Relaxed structures: Mn4Co3Ni

One point defect at a time was put into Mn4Co3Ni: Co-on-Mn antisite (next to 4 Co and 4 Ni); Ni-on-Mn antisite (next to 4 Co and 4 Ni). The perfect cell has 32 atoms. Its lattice was held, and the atoms relaxed.

Mn4Co3Ni (P4/mmm), spin-polarized, relaxed in r2SCAN:
{"group": "P4/mmm", "cell": {"a": 2.858, "c": 11.473}, "sites": [["Co", "1c", 0.5, 0.5, 0], ["Co", "2h", 0.5, 0.5, 0.2464], ["Mn", "2g", 0, 0, 0.1233], ["Mn", "2g", 0, 0, 0.3701], ["Ni", "1d", 0.5, 0.5, 0.5]]}

A neutral Co-on-Mn antisite (next to 4 Co and 4 Ni) in Mn4Co3Ni (P4/mmm), 32-atom cell, spin-polarized, relaxed in r2SCAN:
{"group": "I4mm", "cell": {"a": 5.715, "c": 22.945}, "sites": [["Co", "2a", 0, 0, 0.1828], ["Co", "8c", 0.2439, 0.2439, 0.1255], ["Co", "8c", 0.2497, 0.2497, 0.8765], ["Co", "8c", 0.2499, 0.2499, 0.4994], ["Mn", "2a", 0, 0, 0.0593], ["Mn", "2a", 0, 0, 0.3156], ["Mn", "2a", 0, 0, 0.4382], ["Mn", "2a", 0, 0, 0.5618], ["Mn", "2a", 0, 0, 0.6852], ["Mn", "2a", 0, 0, 0.8139], ["Mn", "2a", 0, 0, 0.9377], ["Mn", "4b", 0, 0.5, 0.0613], ["Mn", "4b", 0, 0.5, 0.1866], ["Mn", "4b", 0, 0.5, 0.3151], ["Mn", "4b", 0, 0.5, 0.4381], ["Ni", "8c", 0.2456, 0.2456, 0.2494]]}

A neutral Co-on-Mn antisite (next to 4 Co and 4 Ni) in Mn4Co3Ni (P4/mmm), 32-atom cell, spin-polarized, relaxed in PBEsol:
{"group": "I4mm", "cell": {"a": 5.66, "c": 22.562}, "sites": [["Co", "2a", 0, 0, 0.1855], ["Co", "8c", 0.2492, 0.2492, 0.1244], ["Co", "8c", 0.2497, 0.2497, 0.3761], ["Co", "8c", 0.2498, 0.2498, 0.0001], ["Mn", "2a", 0, 0, 0.0629], ["Mn", "2a", 0, 0, 0.3124], ["Mn", "2a", 0, 0, 0.4378], ["Mn", "2a", 0, 0, 0.5616], ["Mn", "2a", 0, 0, 0.6855], ["Mn", "2a", 0, 0, 0.8141], ["Mn", "2a", 0, 0, 0.9384], ["Mn", "4b", 0, 0.5, 0.0623], ["Mn", "4b", 0, 0.5, 0.1863], ["Mn", "4b", 0, 0.5, 0.3138], ["Mn", "4b", 0, 0.5, 0.4381], ["Ni", "8c", 0.2495, 0.2495, 0.7496]]}

A neutral Ni-on-Mn antisite (next to 4 Co and 4 Ni) in Mn4Co3Ni (P4/mmm), 32-atom cell, spin-polarized, relaxed in r2SCAN:
{"group": "I4mm", "cell": {"a": 5.715, "c": 22.945}, "sites": [["Co", "8c", 0.2454, 0.2454, 0.1247], ["Co", "8c", 0.2496, 0.2496, 0.9996], ["Co", "8c", 0.2499, 0.2499, 0.8766], ["Mn", "2a", 0, 0, 0.0609], ["Mn", "2a", 0, 0, 0.3143], ["Mn", "2a", 0, 0, 0.4381], ["Mn", "2a", 0, 0, 0.5614], ["Mn", "2a", 0, 0, 0.6845], ["Mn", "2a", 0, 0, 0.8142], ["Mn", "2a", 0, 0, 0.938], ["Mn", "4b", 0, 0.5, 0.0619], ["Mn", "4b", 0, 0.5, 0.1861], ["Mn", "4b", 0, 0.5, 0.3149], ["Mn", "4b", 0, 0.5, 0.4382], ["Ni", "2a", 0, 0, 0.1848], ["Ni", "8c", 0.2482, 0.2482, 0.2496]]}

A neutral Ni-on-Mn antisite (next to 4 Co and 4 Ni) in Mn4Co3Ni (P4/mmm), 32-atom cell, spin-polarized, relaxed in PBEsol:
{"group": "I4mm", "cell": {"a": 5.66, "c": 22.562}, "sites": [["Co", "8c", 0.2489, 0.2489, 0.6237], ["Co", "8c", 0.2492, 0.2492, 0.376], ["Co", "8c", 0.2497, 0.2497, 0.0004], ["Mn", "2a", 0, 0, 0.0642], ["Mn", "2a", 0, 0, 0.3112], ["Mn", "2a", 0, 0, 0.4379], ["Mn", "2a", 0, 0, 0.562], ["Mn", "2a", 0, 0, 0.6852], ["Mn", "2a", 0, 0, 0.8142], ["Mn", "2a", 0, 0, 0.9385], ["Mn", "4b", 0, 0.5, 0.0625], ["Mn", "4b", 0, 0.5, 0.1857], ["Mn", "4b", 0, 0.5, 0.3136], ["Mn", "4b", 0, 0.5, 0.4381], ["Ni", "2a", 0, 0, 0.1867], ["Ni", "8c", 0.247, 0.247, 0.75]]}
